Relaxed structures from a DFT study of these cases:
- bis(acetylacetonato)dioxomolybdenum adsorbed on a full inhibitor layer of (dimethylamino)trimethylsilane (bound by SiMe3(NMe2) → SiC5H14N* + ½ H2; 2.0 per nm²) on bare Mo(110)
- the reaction MoO2(acac)2 → C10H13MoO6* + H* (by C-H scission; MoO2(acac)2 = bis(acetylacetonato)dioxomolybdenum) at a full inhibitor layer of (dimethylamino)trimethylsilane (bound by SiMe3(NMe2) → SiC5H14N* + ½ H2; 2.0 per nm²) on bare Mo(110)
- bis(acetylacetonato)dioxomolybdenum adsorbed on a full inhibitor layer of (dimethylamino)trimethylsilane (bound by SiMe3(NMe2) → SiC5H14N* + ½ H2; 2.0 per nm²), less one molecule per cell, on bare Mo(110)
- the reaction MoO2(acac)2 → C10H13MoO6* + H* (by C-H scission; MoO2(acac)2 = bis(acetylacetonato)dioxomolybdenum) at a full inhibitor layer of (dimethylamino)trimethylsilane (bound by SiMe3(NMe2) → SiC5H14N* + ½ H2; 2.0 per nm²), less one molecule per cell, on bare Mo(110)

They can include metastable forms and reference structures, such as a clean host or a free molecule. Learned potentials proposed many of the starting structures, and made any amorphous part.

A slab (C25H56Mo89N3O6Si3), relaxed in r2SCAN+rVV10 with the first 44 atoms held:
182
Lattice="12.9631 0 0 -6.1003 11.8623 0 0 0 30" pbc="T T F"
Mo 6.482 0 6
Mo 9.15 0.539 6
Mo 11.819 1.078 6
Mo 1.525 1.618 6
Mo 4.194 2.157 6
Mo 6.863 2.696 6
Mo 9.532 3.235 6
Mo -0.762 3.774 6
Mo 1.906 4.314 6
Mo 4.575 4.853 6
Mo 7.244 5.392 6
Mo -3.05 5.931 6
Mo -0.381 6.47 6
Mo 2.288 7.01 6
Mo 4.957 7.549 6
Mo 7.625 8.088 6
Mo -2.669 8.627 6
Mo 0 9.166 6
Mo 2.669 9.706 6
Mo 5.338 10.245 6
Mo -4.957 10.784 6
Mo -2.288 11.323 6
Mo 0 0 8.223
Mo 2.669 0.539 8.223
Mo 5.338 1.078 8.223
Mo 8.007 1.618 8.223
Mo 10.676 2.157 8.223
Mo 0.381 2.696 8.223
Mo 3.05 3.235 8.223
Mo 5.719 3.774 8.223
Mo 8.388 4.314 8.223
Mo -1.906 4.853 8.223
Mo 0.763 5.392 8.223
Mo 3.431 5.931 8.223
Mo 6.1 6.47 8.223
Mo 8.769 7.01 8.223
Mo -1.525 7.549 8.223
Mo 1.144 8.088 8.223
Mo 3.813 8.627 8.223
Mo 6.482 9.166 8.223
Mo -3.813 9.706 8.223
Mo -1.144 10.245 8.223
Mo 1.525 10.784 8.223
Mo 4.194 11.323 8.223
Mo 9.147 0.522 10.436
Mo 11.821 1.083 10.448
Mo 1.533 1.621 10.445
Mo 6.876 2.685 10.441
Mo -0.762 3.788 10.433
Mo -3.043 5.947 10.437
Mo -0.379 6.445 10.446
Mo -2.696 8.643 10.419
Mo 5.34 10.211 10.437
Mo -2.289 11.32 10.447
Mo 6.493 0.002 10.463
Mo 4.187 2.15 10.519
Mo 9.542 3.244 10.475
Mo 1.928 4.298 10.461
Mo 4.563 4.872 10.485
Mo 7.225 5.368 10.502
Mo 2.291 7.029 10.458
Mo 4.947 7.532 10.492
Mo 7.609 8.066 10.456
Mo -0.008 9.175 10.453
Mo 2.675 9.711 10.47
Mo -4.949 10.803 10.463
Mo -1.536 7.537 12.538
Mo -3.845 9.684 12.525
Mo -1.147 10.259 12.55
Mo 6.788 11.837 12.547
Mo 5.261 1.02 12.595
Mo 10.755 2.203 12.553
Mo 0.414 2.687 12.601
Mo 3.026 3.229 12.637
Mo 8.483 4.356 12.594
Mo 0.712 5.454 12.59
Mo 8.799 6.982 12.575
Mo 1.193 8.113 12.591
Mo 6.435 9.179 12.569
Mo 1.518 10.802 12.637
Mo 4.165 11.39 12.567
Mo 7.973 1.622 12.653
Mo 3.497 5.902 12.679
Mo 6.218 6.519 12.706
Mo 3.736 8.618 12.735
Mo 2.63 0.543 12.849
Mo 5.764 3.685 12.814
Mo -1.924 4.796 12.762
O 7.448 3.22 13.974
O 4.198 4.402 14.009
C 0.024 6.953 14.259
C 1.9 2.235 14.431
H -0.956 7.576 14.412
C 2.652 11.719 14.403
H 9.877 0.109 14.467
H 0.865 2.706 14.563
H 0.758 7.704 14.646
H 2.564 3.018 14.84
H -3.607 9.31 14.813
H 8.332 0.783 14.855
H -1.577 10.45 14.885
O 6.261 5.94 15.143
H 5.67 8.568 15.072
H -5.162 10.163 15.088
N -3.446 11.395 15.098
N -1.835 4.942 15.159
H 9.04 5.294 15.213
H -2.925 6.755 15.229
N 3.629 9.018 15.189
H 5.317 10.292 15.208
H 12.397 0.345 15.336
H -1.22 2.928 15.342
Mo 5.907 3.891 15.27
H 7.779 7.881 15.28
C -4.112 10.127 15.372
H 4.619 0.278 15.457
H 10.001 3.197 15.521
H 3.861 6.945 15.525
H 0.309 9.325 15.546
C -2.057 11.216 15.515
C 9.959 5.732 15.604
C 5.025 9.303 15.563
H 1.939 4.784 15.685
Si -0.334 5.82 15.679
H 2.202 7.525 15.657
Si 2.59 10.411 15.717
Si 1.827 0.966 15.769
C 10.992 3.598 15.76
C 3.236 7.77 15.874
C 0.07 0.518 16.213
O 5.845 2.016 16.253
C 1.05 4.746 16.318
C 6.434 6.581 16.274
C 7.508 7.608 16.302
C 0.883 9.915 16.255
H 0.762 3.702 16.428
H -4.02 9.857 16.435
H 0.36 10.867 16.369
H -2.029 10.816 16.539
O 7.498 4.209 16.577
H 9.892 5.745 16.696
H 5.171 9.239 16.651
H -0.365 1.352 16.772
H 8.392 7.195 16.793
H -1.866 3.632 16.856
O 4.628 4.339 16.862
H 7.207 8.489 16.868
H 6.89 11.5 16.86
H -1.486 7.666 16.999
H 3.362 7.86 16.964
H 4.33 11.567 17.132
H 3.595 2.017 17.183
C -0.786 6.851 17.197
H 0.892 9.424 17.231
H 1.329 5.106 17.311
C 3.347 11.122 17.292
C 2.633 1.534 17.351
C 5.712 6.353 17.444
C 6.195 1.814 17.478
H 4.989 0.022 17.647
H 0.137 7.293 17.582
H 8.787 0.057 17.65
C 4.806 5.318 17.67
H 1.979 2.274 17.821
C 7.666 3.767 17.766
H -1.201 6.231 17.999
H 2.759 0.712 18.061
H 3.433 10.379 18.092
C 5.68 0.611 18.226
C 7.043 2.626 18.236
H 5.881 7.052 18.254
H 9.63 4.349 18.406
H 8.404 5.61 18.548
H 0.411 11.838 18.542
C 8.586 4.54 18.666
H 2.966 5.664 18.689
C 3.973 5.3 18.916
H 5.172 0.949 19.133
H 7.239 2.317 19.255
H 3.875 4.276 19.278
H 8.44 4.26 19.708
H 4.392 5.937 19.693

A slab (C25H56Mo89N3O6Si3), relaxed in r2SCAN+rVV10 with the first 44 atoms held:
182
Lattice="12.9631 0 0 -6.1003 11.8623 0 0 0 30" pbc="T T F"
Mo 6.482 0 6
Mo 9.15 0.539 6
Mo 11.819 1.078 6
Mo 1.525 1.618 6
Mo 4.194 2.157 6
Mo 6.863 2.696 6
Mo 9.532 3.235 6
Mo -0.762 3.774 6
Mo 1.906 4.314 6
Mo 4.575 4.853 6
Mo 7.244 5.392 6
Mo -3.05 5.931 6
Mo -0.381 6.47 6
Mo 2.288 7.01 6
Mo 4.957 7.549 6
Mo 7.625 8.088 6
Mo -2.669 8.627 6
Mo 0 9.166 6
Mo 2.669 9.706 6
Mo 5.338 10.245 6
Mo -4.957 10.784 6
Mo -2.288 11.323 6
Mo 0 0 8.223
Mo 2.669 0.539 8.223
Mo 5.338 1.078 8.223
Mo 8.007 1.618 8.223
Mo 10.676 2.157 8.223
Mo 0.381 2.696 8.223
Mo 3.05 3.235 8.223
Mo 5.719 3.774 8.223
Mo 8.388 4.314 8.223
Mo -1.906 4.853 8.223
Mo 0.763 5.392 8.223
Mo 3.431 5.931 8.223
Mo 6.1 6.47 8.223
Mo 8.769 7.01 8.223
Mo -1.525 7.549 8.223
Mo 1.144 8.088 8.223
Mo 3.813 8.627 8.223
Mo 6.482 9.166 8.223
Mo -3.813 9.706 8.223
Mo -1.144 10.245 8.223
Mo 1.525 10.784 8.223
Mo 4.194 11.323 8.223
Mo 9.148 0.522 10.435
Mo 11.821 1.083 10.447
Mo 1.532 1.621 10.444
Mo 6.876 2.685 10.439
Mo -0.762 3.788 10.432
Mo -3.043 5.948 10.437
Mo -0.379 6.446 10.446
Mo -2.696 8.643 10.419
Mo 5.341 10.211 10.437
Mo -2.289 11.32 10.446
Mo 6.494 0.002 10.461
Mo 4.187 2.15 10.518
Mo 9.542 3.244 10.475
Mo 1.927 4.299 10.461
Mo 4.563 4.872 10.485
Mo 7.225 5.369 10.501
Mo 2.292 7.029 10.459
Mo 4.947 7.532 10.493
Mo 7.608 8.067 10.456
Mo -0.008 9.175 10.453
Mo 2.675 9.71 10.47
Mo -4.948 10.803 10.464
Mo -1.536 7.537 12.538
Mo -3.846 9.686 12.527
Mo 6.788 11.838 12.546
Mo 5.263 1.02 12.593
Mo 7.975 1.623 12.65
Mo 10.756 2.205 12.553
Mo 0.415 2.686 12.601
Mo 3.025 3.229 12.636
Mo 8.483 4.357 12.593
Mo 0.71 5.455 12.591
Mo 8.798 6.984 12.575
Mo 1.193 8.113 12.591
Mo 6.435 9.179 12.57
Mo -1.149 10.26 12.55
Mo 1.517 10.801 12.635
Mo 4.165 11.39 12.567
Mo 3.497 5.902 12.68
Mo 6.217 6.52 12.708
Mo 3.736 8.618 12.738
Mo 2.634 0.549 12.848
Mo 5.765 3.686 12.812
Mo -1.925 4.798 12.762
O 7.45 3.218 13.972
O 4.197 4.393 14.006
C 0.025 6.956 14.261
C 1.899 2.239 14.434
H -0.951 7.585 14.412
C 2.646 11.724 14.396
H 9.872 0.114 14.462
H 0.864 2.712 14.564
H 0.764 7.703 14.647
H 8.327 0.789 14.848
H 2.563 3.022 14.844
H -3.621 9.305 14.824
H -1.586 10.442 14.89
H 5.668 8.576 15.086
H -5.172 10.161 15.1
N -3.454 11.39 15.105
N -1.842 4.95 15.158
H 9.034 5.307 15.208
O 6.249 5.942 15.155
H -2.926 6.766 15.224
N 3.626 9.028 15.199
H 5.314 10.3 15.208
H 12.392 0.35 15.338
H -1.234 2.933 15.334
Mo 5.91 3.892 15.267
H 7.763 7.884 15.302
C -4.122 10.124 15.383
H 4.612 0.273 15.458
H 9.989 3.211 15.527
H 3.849 6.953 15.542
H 0.311 9.33 15.55
C -2.064 11.211 15.519
C 9.954 5.743 15.599
C 5.022 9.315 15.571
H 1.931 4.789 15.696
Si -0.34 5.826 15.681
H 2.194 7.545 15.686
Si 2.587 10.422 15.717
Si 1.824 0.967 15.77
C 10.983 3.606 15.758
C 3.233 7.784 15.892
C 0.065 0.524 16.214
O 5.853 2.015 16.248
C 1.039 4.748 16.324
C 6.42 6.576 16.289
C 7.493 7.605 16.323
C 0.883 9.921 16.259
H 0.75 3.704 16.428
H -4.03 9.857 16.446
H 0.356 10.87 16.375
H -2.034 10.813 16.544
O 7.504 4.212 16.574
H 9.885 5.758 16.691
H 5.168 9.26 16.659
H -0.368 1.362 16.77
H 8.378 7.19 16.811
H -1.867 3.638 16.854
O 4.629 4.324 16.857
H 7.192 8.483 16.894
H 6.883 11.51 16.865
H -1.493 7.677 16.993
H 3.369 7.877 16.981
H 4.322 11.608 17.109
H 3.594 2.016 17.181
C -0.796 6.861 17.195
H 0.895 9.427 17.234
H 1.312 5.104 17.321
C 3.343 11.157 17.28
C 2.631 1.535 17.351
C 6.196 1.82 17.476
C 5.703 6.335 17.461
H 4.991 0.027 17.645
H 8.778 0.092 17.63
H 0.128 7.302 17.582
C 4.81 5.289 17.682
H 1.979 2.276 17.821
C 7.668 3.773 17.764
H -1.214 6.244 17.998
H 2.756 0.712 18.06
H 3.44 10.428 18.091
C 5.684 0.615 18.224
C 7.038 2.637 18.237
H 5.875 7.024 18.278
H 9.632 4.382 18.377
H 0.417 11.843 18.537
H 8.385 5.613 18.574
C 8.59 4.544 18.664
H 2.959 5.457 18.729
C 4.006 5.223 18.944
H 5.178 0.95 19.133
H 7.227 2.331 19.258
H 4.032 4.206 19.34
H 8.471 4.239 19.702
H 4.367 5.925 19.695

A slab (C25H56Mo89N3O6Si3), relaxed in r2SCAN+rVV10 with the first 44 atoms held:
182
Lattice="12.9631 0 0 -6.1003 11.8623 0 0 0 30" pbc="T T F"
Mo 6.482 0 6
Mo 9.15 0.539 6
Mo 11.819 1.078 6
Mo 1.525 1.618 6
Mo 4.194 2.157 6
Mo 6.863 2.696 6
Mo 9.532 3.235 6
Mo -0.762 3.774 6
Mo 1.906 4.314 6
Mo 4.575 4.853 6
Mo 7.244 5.392 6
Mo -3.05 5.931 6
Mo -0.381 6.47 6
Mo 2.288 7.01 6
Mo 4.957 7.549 6
Mo 7.625 8.088 6
Mo -2.669 8.627 6
Mo 0 9.166 6
Mo 2.669 9.706 6
Mo 5.338 10.245 6
Mo -4.957 10.784 6
Mo -2.288 11.323 6
Mo 0 0 8.223
Mo 2.669 0.539 8.223
Mo 5.338 1.078 8.223
Mo 8.007 1.618 8.223
Mo 10.676 2.157 8.223
Mo 0.381 2.696 8.223
Mo 3.05 3.235 8.223
Mo 5.719 3.774 8.223
Mo 8.388 4.314 8.223
Mo -1.906 4.853 8.223
Mo 0.763 5.392 8.223
Mo 3.431 5.931 8.223
Mo 6.1 6.47 8.223
Mo 8.769 7.01 8.223
Mo -1.525 7.549 8.223
Mo 1.144 8.088 8.223
Mo 3.813 8.627 8.223
Mo 6.482 9.166 8.223
Mo -3.813 9.706 8.223
Mo -1.144 10.245 8.223
Mo 1.525 10.784 8.223
Mo 4.194 11.323 8.223
Mo 9.147 0.523 10.435
Mo 11.822 1.084 10.447
Mo 1.533 1.621 10.445
Mo 6.876 2.685 10.44
Mo -0.762 3.788 10.432
Mo -3.043 5.948 10.437
Mo -0.378 6.446 10.446
Mo -2.696 8.643 10.419
Mo 5.34 10.211 10.436
Mo -2.289 11.32 10.446
Mo 6.493 0.002 10.462
Mo 4.187 2.15 10.519
Mo 9.543 3.244 10.474
Mo 1.927 4.298 10.461
Mo 4.562 4.872 10.485
Mo 7.225 5.369 10.501
Mo 2.291 7.029 10.458
Mo 4.946 7.532 10.492
Mo 7.608 8.066 10.456
Mo -0.008 9.175 10.453
Mo 2.675 9.71 10.469
Mo -4.949 10.802 10.463
Mo -1.536 7.536 12.538
Mo -3.845 9.686 12.525
Mo 6.79 11.839 12.545
Mo 5.26 1.018 12.595
Mo 10.755 2.205 12.553
Mo 0.415 2.686 12.603
Mo 3.024 3.226 12.637
Mo 8.484 4.357 12.593
Mo 0.712 5.454 12.59
Mo 8.798 6.983 12.575
Mo 1.195 8.113 12.591
Mo 6.436 9.178 12.568
Mo -1.147 10.258 12.55
Mo 1.518 10.8 12.636
Mo 4.166 11.39 12.566
Mo 7.974 1.622 12.65
Mo 3.497 5.901 12.677
Mo 6.22 6.519 12.707
Mo 3.737 8.617 12.736
Mo 5.765 3.681 12.812
Mo -1.924 4.796 12.763
Mo 2.634 0.55 12.851
O 7.449 3.22 13.972
O 4.196 4.393 14.003
C 0.025 6.955 14.259
C 1.902 2.234 14.437
H -0.952 7.581 14.412
C 2.65 11.723 14.396
H 9.875 0.114 14.462
H 0.868 2.708 14.567
H 0.764 7.704 14.644
H 8.33 0.788 14.847
H 2.568 3.013 14.849
H -3.623 9.3 14.824
H -1.588 10.436 14.889
O 6.253 5.928 15.15
H 5.667 8.567 15.087
H -5.174 10.158 15.095
N -3.455 11.386 15.101
N -1.832 4.943 15.162
H 9.042 5.287 15.22
H -2.927 6.752 15.232
N 3.627 9.025 15.199
H 5.319 10.293 15.207
H 12.39 0.347 15.334
H -1.211 2.931 15.342
Mo 5.905 3.879 15.267
H 7.763 7.873 15.295
C -4.125 10.121 15.38
H 4.612 0.265 15.459
H 10.01 3.195 15.527
H 3.847 6.95 15.541
C -2.066 11.205 15.518
C 9.961 5.729 15.608
H 0.314 9.324 15.553
C 5.024 9.309 15.571
H 1.933 4.774 15.66
Si -0.332 5.824 15.68
H 2.193 7.545 15.688
Si 2.59 10.421 15.716
Si 1.822 0.96 15.771
C 11 3.598 15.762
C 3.232 7.782 15.892
C 0.063 0.518 16.211
O 5.847 2.001 16.252
C 1.06 4.757 16.314
C 6.423 6.564 16.283
C 7.495 7.593 16.317
C 0.884 9.925 16.257
H -4.035 9.855 16.444
H 0.356 10.875 16.36
H 0.768 3.718 16.461
H -2.038 10.806 16.542
O 7.499 4.194 16.575
H 9.896 5.743 16.7
H 5.169 9.255 16.659
H -0.37 1.353 16.77
H 8.382 7.177 16.801
H -1.854 3.632 16.858
O 4.622 4.317 16.854
H 7.195 8.47 16.89
H 6.88 11.5 16.859
H -1.493 7.664 16.998
H 3.369 7.875 16.98
H 4.328 11.602 17.108
H 3.586 2.01 17.192
C -0.785 6.857 17.196
H 0.893 9.442 17.238
H 1.366 5.143 17.29
C 3.347 11.155 17.279
C 2.626 1.523 17.357
C 6.185 1.808 17.481
C 5.702 6.326 17.454
H 8.785 0.093 17.627
H 0.136 7.309 17.575
H 4.982 0.013 17.651
C 4.801 5.286 17.673
H 1.969 2.257 17.831
C 7.654 3.761 17.769
H -1.19 6.237 18.003
H 2.753 0.696 18.061
H 3.441 10.426 18.09
C 5.677 0.601 18.228
C 7.021 2.629 18.244
H 5.873 7.018 18.27
H 9.618 4.364 18.39
H 0.411 11.829 18.536
H 8.376 5.603 18.566
C 8.575 4.535 18.668
H 2.981 5.663 18.723
C 3.974 5.247 18.922
H 5.174 0.934 19.139
H 3.836 4.212 19.237
H 7.206 2.327 19.267
H 8.447 4.239 19.708
H 4.425 5.828 19.726

A slab (C25H56Mo89N3O6Si3, net moment 1.1 μB), relaxed in r2SCAN+rVV10 with the first 44 atoms held:
182
Lattice="12.9631 0 0 -6.1003 11.8623 0 0 0 30" pbc="T T F"
Mo 6.482 0 6
Mo 9.15 0.539 6
Mo 11.819 1.078 6
Mo 1.525 1.618 6
Mo 4.194 2.157 6
Mo 6.863 2.696 6
Mo 9.532 3.235 6
Mo -0.762 3.774 6
Mo 1.906 4.314 6
Mo 4.575 4.853 6
Mo 7.244 5.392 6
Mo -3.05 5.931 6
Mo -0.381 6.47 6
Mo 2.288 7.01 6
Mo 4.957 7.549 6
Mo 7.625 8.088 6
Mo -2.669 8.627 6
Mo 0 9.166 6
Mo 2.669 9.706 6
Mo 5.338 10.245 6
Mo -4.957 10.784 6
Mo -2.288 11.323 6
Mo 0 0 8.223
Mo 2.669 0.539 8.223
Mo 5.338 1.078 8.223
Mo 8.007 1.618 8.223
Mo 10.676 2.157 8.223
Mo 0.381 2.696 8.223
Mo 3.05 3.235 8.223
Mo 5.719 3.774 8.223
Mo 8.388 4.314 8.223
Mo -1.906 4.853 8.223
Mo 0.763 5.392 8.223
Mo 3.431 5.931 8.223
Mo 6.1 6.47 8.223
Mo 8.769 7.01 8.223
Mo -1.525 7.549 8.223
Mo 1.144 8.088 8.223
Mo 3.813 8.627 8.223
Mo 6.482 9.166 8.223
Mo -3.813 9.706 8.223
Mo -1.144 10.245 8.223
Mo 1.525 10.784 8.223
Mo 4.194 11.323 8.223
Mo 9.146 0.523 10.437
Mo 11.821 1.083 10.447
Mo 1.533 1.619 10.446
Mo 6.874 2.687 10.445
Mo -0.761 3.788 10.433
Mo -3.041 5.948 10.435
Mo -0.378 6.446 10.445
Mo -2.695 8.644 10.419
Mo 5.339 10.212 10.437
Mo -2.289 11.319 10.445
Mo 6.493 0.002 10.462
Mo 4.188 2.15 10.519
Mo 9.542 3.244 10.474
Mo 1.927 4.299 10.461
Mo 4.562 4.868 10.488
Mo 7.226 5.369 10.498
Mo 2.293 7.029 10.459
Mo 4.946 7.533 10.492
Mo 7.611 8.069 10.454
Mo -0.007 9.174 10.453
Mo 2.675 9.711 10.47
Mo -4.948 10.803 10.463
Mo -1.536 7.536 12.539
Mo -3.843 9.685 12.526
Mo 6.788 11.839 12.546
Mo 5.263 1.011 12.591
Mo 10.752 2.203 12.552
Mo 0.414 2.687 12.602
Mo 3.026 3.222 12.636
Mo 8.481 4.36 12.592
Mo 0.711 5.455 12.589
Mo 8.798 6.984 12.574
Mo 1.194 8.113 12.594
Mo 6.438 9.182 12.57
Mo -1.145 10.257 12.551
Mo 1.522 10.798 12.639
Mo 4.165 11.39 12.57
Mo 7.976 1.623 12.651
Mo 3.496 5.902 12.68
Mo 6.215 6.524 12.688
Mo 3.739 8.611 12.736
Mo 2.636 0.547 12.849
Mo 5.763 3.686 12.83
Mo -1.928 4.799 12.76
O 7.458 3.231 13.979
O 4.18 4.385 14.003
C 0.024 6.956 14.261
C 1.903 2.231 14.436
H -0.952 7.585 14.413
C 2.651 11.701 14.408
H 9.875 0.1 14.471
H 0.867 2.701 14.563
H 0.763 7.705 14.648
H 2.564 3.013 14.85
H -3.619 9.295 14.835
H 8.325 0.764 14.856
H -1.585 10.431 14.899
H 5.677 8.538 15.09
H -5.171 10.151 15.098
N -3.453 11.381 15.106
N -1.841 4.945 15.155
H 9.035 5.296 15.212
O 6.255 5.976 15.23
H -2.932 6.757 15.236
N 3.638 9.002 15.202
H 5.333 10.265 15.205
H 12.388 0.334 15.325
H -1.227 2.93 15.306
Mo 5.914 3.899 15.291
H 7.782 7.888 15.391
C -4.123 10.116 15.386
H 4.613 0.259 15.47
H 9.997 3.2 15.522
H 3.874 6.929 15.538
C -2.065 11.199 15.527
C 9.953 5.732 15.606
H 0.314 9.311 15.577
C 5.036 9.283 15.573
C 10.993 3.596 15.745
H 1.93 4.782 15.686
Si -0.34 5.822 15.677
H 2.214 7.506 15.674
Si 2.599 10.396 15.724
Si 1.819 0.955 15.767
C 3.248 7.753 15.888
C 0.059 0.512 16.203
O 5.805 1.981 16.306
C 1.041 4.745 16.318
C 0.895 9.902 16.279
H 0.751 3.702 16.428
C 6.437 6.579 16.368
C 7.51 7.607 16.41
H 0.372 10.853 16.396
H -4.036 9.856 16.452
O 7.539 4.138 16.592
H -2.041 10.8 16.552
H 9.888 5.74 16.698
H 5.18 9.234 16.662
H -0.377 1.35 16.755
H -1.841 3.619 16.839
O 4.596 4.368 16.843
H 8.391 7.179 16.896
H 6.875 11.499 16.857
H -1.5 7.661 17
H 3.376 7.844 16.978
H 7.214 8.482 16.987
H 4.341 11.571 17.122
H 3.582 1.988 17.196
C -0.798 6.849 17.198
H 1.318 5.106 17.312
H 0.914 9.411 17.255
C 3.359 11.124 17.29
C 2.613 1.519 17.359
C 6.189 1.769 17.51
C 5.732 6.311 17.54
H 8.797 0.061 17.639
H 0.123 7.293 17.585
C 4.801 5.283 17.708
H -1.136 11.853 17.692
H 1.963 2.267 17.821
C 7.714 3.687 17.77
H -1.211 6.225 17.997
H 2.721 0.695 18.07
H 3.45 10.394 18.1
C 5.655 0.582 18.272
C 7.074 2.557 18.252
H 9.696 4.253 18.352
H 5.92 6.966 18.381
H 8.478 5.506 18.583
H 0.38 11.811 18.605
C 8.664 4.433 18.662
H 2.941 5.467 18.728
C 3.976 5.2 18.957
H 5.142 0.94 19.168
H 7.284 2.241 19.265
H 3.97 4.171 19.321
H 8.56 4.12 19.7
H 4.341 5.87 19.734

A slab (C15H42Mo88N3Si3), relaxed in r2SCAN+rVV10 with the first 44 atoms held:
151
Lattice="12.9631 0 0 -6.1003 11.8623 0 0 0 25" pbc="T T F"
Mo 6.482 0 6
Mo 9.15 0.539 6
Mo 11.819 1.078 6
Mo 1.525 1.618 6
Mo 4.194 2.157 6
Mo 6.863 2.696 6
Mo 9.532 3.235 6
Mo -0.762 3.774 6
Mo 1.906 4.314 6
Mo 4.575 4.853 6
Mo 7.244 5.392 6
Mo -3.05 5.931 6
Mo -0.381 6.47 6
Mo 2.288 7.01 6
Mo 4.957 7.549 6
Mo 7.625 8.088 6
Mo -2.669 8.627 6
Mo 0 9.166 6
Mo 2.669 9.706 6
Mo 5.338 10.245 6
Mo -4.957 10.784 6
Mo -2.288 11.323 6
Mo 0 0 8.223
Mo 2.669 0.539 8.223
Mo 5.338 1.078 8.223
Mo 8.007 1.618 8.223
Mo 10.676 2.157 8.223
Mo 0.381 2.696 8.223
Mo 3.05 3.235 8.223
Mo 5.719 3.774 8.223
Mo 8.388 4.314 8.223
Mo -1.906 4.853 8.223
Mo 0.763 5.392 8.223
Mo 3.431 5.931 8.223
Mo 6.1 6.47 8.223
Mo 8.769 7.01 8.223
Mo -1.525 7.549 8.223
Mo 1.144 8.088 8.223
Mo 3.813 8.627 8.223
Mo 6.482 9.166 8.223
Mo -3.813 9.706 8.223
Mo -1.144 10.245 8.223
Mo 1.525 10.784 8.223
Mo 4.194 11.323 8.223
Mo 9.139 0.537 10.448
Mo -0.755 3.783 10.425
Mo 7.62 8.103 10.44
Mo -0.006 9.172 10.45
Mo 5.337 10.221 10.443
Mo 6.485 0.003 10.455
Mo 11.828 1.08 10.457
Mo 1.543 1.625 10.468
Mo 4.191 2.15 10.506
Mo 6.855 2.702 10.464
Mo 9.539 3.233 10.458
Mo 1.908 4.308 10.465
Mo 4.578 4.849 10.451
Mo 7.237 5.389 10.468
Mo 9.909 5.929 10.455
Mo -0.385 6.462 10.461
Mo 2.305 7.02 10.462
Mo 4.958 7.541 10.457
Mo -2.687 8.626 10.463
Mo 2.675 9.705 10.468
Mo -4.94 10.805 10.482
Mo -2.291 11.323 10.468
Mo 6.092 6.468 12.545
Mo 5.353 1.075 12.579
Mo 8.063 1.582 12.607
Mo 10.735 2.186 12.565
Mo 0.385 2.684 12.617
Mo 3.113 3.286 12.621
Mo 8.399 4.276 12.59
Mo -1.919 4.879 12.633
Mo 0.753 5.424 12.57
Mo 3.419 5.93 12.59
Mo 8.797 6.981 12.625
Mo -1.48 7.599 12.575
Mo 1.134 8.113 12.589
Mo 6.459 9.161 12.572
Mo -3.835 9.671 12.584
Mo -1.148 10.265 12.573
Mo 1.52 10.749 12.629
Mo 4.193 11.364 12.58
Mo 6.814 11.847 12.572
Mo 5.791 3.753 12.749
Mo 3.763 8.63 12.736
Mo 2.644 0.544 12.864
C 1.935 2.393 14.396
C 9.282 5.334 14.364
C 2.646 11.593 14.401
H 3.77 11.831 14.499
H 0.933 2.935 14.559
H 9.129 6.437 14.611
H 2.651 3.208 14.715
H -2.616 5.143 14.699
H 8.319 0.66 14.839
H -3.576 9.446 15.023
H 5.737 8.353 15.225
N 3.694 8.898 15.181
H -5.13 10.291 15.242
H -1.554 10.586 15.187
N -3.425 11.546 15.226
N 6.566 4.061 15.263
H 5.92 6.074 15.271
H 5.439 10.093 15.313
H 12.457 0.372 15.354
H 4.636 0.468 15.442
H 4.632 4.868 15.399
H 3.86 6.815 15.419
H 6.749 1.971 15.545
H 9.499 2.293 15.507
H 2.207 7.408 15.471
H 0.391 9.047 15.466
C -4.087 10.275 15.548
H 5.104 2.603 15.604
Si 8.294 4.476 15.705
C 5.645 5.115 15.725
C 5.08 9.12 15.654
Si 2.597 10.257 15.706
C -2.034 11.435 15.689
Si 1.836 1.16 15.776
C 3.228 7.626 15.779
C 6.138 2.802 15.897
C 0.067 0.755 16.206
C 0.933 9.606 16.231
C 9.233 2.98 16.311
H -0.434 1.674 16.527
H 0.327 10.476 16.5
H -4.02 10.046 16.623
H 10.17 3.352 16.739
H 5.656 5.229 16.818
H 5.146 9.071 16.75
H -1.992 11.258 16.774
H 7.758 6.626 16.889
H 3.286 7.658 16.878
H 0.013 0.033 17.026
H 6.189 2.859 16.997
H 8.71 2.428 17.094
H 1.031 8.988 17.128
H 4.266 11.508 17.121
H 3.689 2.079 17.214
C 8.215 5.67 17.155
C 2.643 1.797 17.342
C 3.318 10.991 17.284
H 9.246 5.875 17.461
H 2.102 2.687 17.678
H 2.607 11.729 17.667
H 7.686 5.27 18.023
H 2.59 1.058 18.147
H 3.463 10.245 18.07
